Relaxed structures: Mg2CdZn2Te5

In Mg2CdZn2Te5, every Cd atom was replaced by Be, Sn, Hg or Pb. Each began in the structure of Mg2CdZn2Te5, and the atoms and the lattice relaxed within its symmetry.

Mg2CdZn2Te5 (I-4m2), relaxed in HSE06 (VASP):
{"group": "I-4m2", "cell": {"a": 4.477, "c": 31.965}, "sites": [["Cd", "2a", 0, 0, 0], ["Mg", "4e", 0, 0, 0.1983], ["Te", "2c", 0, 0.5, 0.25], ["Te", "4f", 0, 0.5, 0.0538], ["Te", "4f", 0, 0.5, 0.6465], ["Zn", "4e", 0, 0, 0.4]]}

Mg2CdZn2Te5 (I-4m2), relaxed in PBEsol (VASP):
{"group": "I-4m2", "cell": {"a": 4.439, "c": 31.77}, "sites": [["Cd", "2a", 0, 0, 0], ["Mg", "4e", 0, 0, 0.1977], ["Te", "2c", 0, 0.5, 0.25], ["Te", "4f", 0, 0.5, 0.0536], ["Te", "4f", 0, 0.5, 0.6452], ["Zn", "4e", 0, 0, 0.4008]]}

Mg2BeZn2Te5 (I-4m2), relaxed in PBEsol (VASP):
{"group": "I-4m2", "cell": {"a": 4.294, "c": 31.163}, "sites": [["Be", "2a", 0, 0, 0], ["Mg", "4e", 0, 0, 0.1946], ["Te", "2c", 0, 0.5, 0.25], ["Te", "4f", 0, 0.5, 0.0413], ["Te", "4f", 0, 0.5, 0.6389], ["Zn", "4e", 0, 0, 0.4097]]}

Mg2BeZn2Te5 (I-4m2), relaxed in r2SCAN (VASP):
{"group": "I-4m2", "cell": {"a": 4.327, "c": 31.247}, "sites": [["Be", "2a", 0, 0, 0], ["Mg", "4e", 0, 0, 0.195], ["Te", "2c", 0, 0.5, 0.25], ["Te", "4f", 0, 0.5, 0.0418], ["Te", "4f", 0, 0.5, 0.6399], ["Zn", "4e", 0, 0, 0.4091]]}

Mg2SnZn2Te5 (I-4m2), unstable to distortion according to a learned potential, relaxed in PBEsol (VASP):
{"group": "I-4m2", "cell": {"a": 4.45, "c": 33.4}, "sites": [["Mg", "4e", 0, 0, 0.2004], ["Sn", "2a", 0, 0, 0], ["Te", "2c", 0, 0.5, 0.25], ["Te", "4f", 0, 0.5, 0.0635], ["Te", "4f", 0, 0.5, 0.6505], ["Zn", "4e", 0, 0, 0.393]]}

Mg2SnZn2Te5 (I-4m2), unstable to distortion according to a learned potential, relaxed in r2SCAN (VASP):
{"group": "I-4m2", "cell": {"a": 4.478, "c": 33.603}, "sites": [["Mg", "4e", 0, 0, 0.2008], ["Sn", "2a", 0, 0, 0], ["Te", "2c", 0, 0.5, 0.25], ["Te", "4f", 0, 0.5, 0.0639], ["Te", "4f", 0, 0.5, 0.6515], ["Zn", "4e", 0, 0, 0.3922]]}

Mg2HgZn2Te5 (I-4m2), relaxed in HSE06 (VASP):
{"group": "I-4m2", "cell": {"a": 4.481, "c": 31.933}, "sites": [["Hg", "2a", 0, 0, 0], ["Mg", "4e", 0, 0, 0.1983], ["Te", "2c", 0, 0.5, 0.25], ["Te", "4f", 0, 0.5, 0.0538], ["Te", "4f", 0, 0.5, 0.6464], ["Zn", "4e", 0, 0, 0.4002]]}

Mg2PbZn2Te5 (I-4m2), unstable to distortion according to a learned potential, relaxed in PBEsol (VASP):
{"group": "I-4m2", "cell": {"a": 4.468, "c": 33.4}, "sites": [["Mg", "4e", 0, 0, 0.2006], ["Pb", "2a", 0, 0, 0], ["Te", "2c", 0, 0.5, 0.25], ["Te", "4f", 0, 0.5, 0.0647], ["Te", "4f", 0, 0.5, 0.651], ["Zn", "4e", 0, 0, 0.3922]]}

Mg2PbZn2Te5 (I-4m2), unstable to distortion according to a learned potential, relaxed in r2SCAN (VASP):
{"group": "I-4m2", "cell": {"a": 4.497, "c": 33.598}, "sites": [["Mg", "4e", 0, 0, 0.201], ["Pb", "2a", 0, 0, 0], ["Te", "2c", 0, 0.5, 0.25], ["Te", "4f", 0, 0.5, 0.065], ["Te", "4f", 0, 0.5, 0.652], ["Zn", "4e", 0, 0, 0.3916]]}

Mg2PbZn2Te5 (I-4m2), held on the lattice of Mg2CdZn2Te5, relaxed in HSE06 (VASP):
{"group": "I-4m2", "cell": {"a": 4.477, "c": 31.966}, "sites": [["Mg", "4e", 0, 0, 0.2015], ["Pb", "2a", 0, 0, 0], ["Te", "2c", 0, 0.5, 0.25], ["Te", "4f", 0, 0.5, 0.0654], ["Te", "4f", 0, 0.5, 0.6528], ["Zn", "4e", 0, 0, 0.3909]]}

Mg2PbZn2Te5 (I-4m2), held on the lattice of Mg2CdZn2Te5, relaxed in PBEsol (VASP):
{"group": "I-4m2", "cell": {"a": 4.439, "c": 31.769}, "sites": [["Mg", "4e", 0, 0, 0.2009], ["Pb", "2a", 0, 0, 0], ["Te", "2c", 0, 0.5, 0.25], ["Te", "4f", 0, 0.5, 0.0654], ["Te", "4f", 0, 0.5, 0.6516], ["Zn", "4e", 0, 0, 0.3915]]}

Mg2PbZn2Te5 (I-4m2), held on the lattice of Mg2CdZn2Te5, relaxed in r2SCAN (VASP):
{"group": "I-4m2", "cell": {"a": 4.471, "c": 31.907}, "sites": [["Mg", "4e", 0, 0, 0.2013], ["Pb", "2a", 0, 0, 0], ["Te", "2c", 0, 0.5, 0.25], ["Te", "4f", 0, 0.5, 0.0658], ["Te", "4f", 0, 0.5, 0.6526], ["Zn", "4e", 0, 0, 0.3909]]}
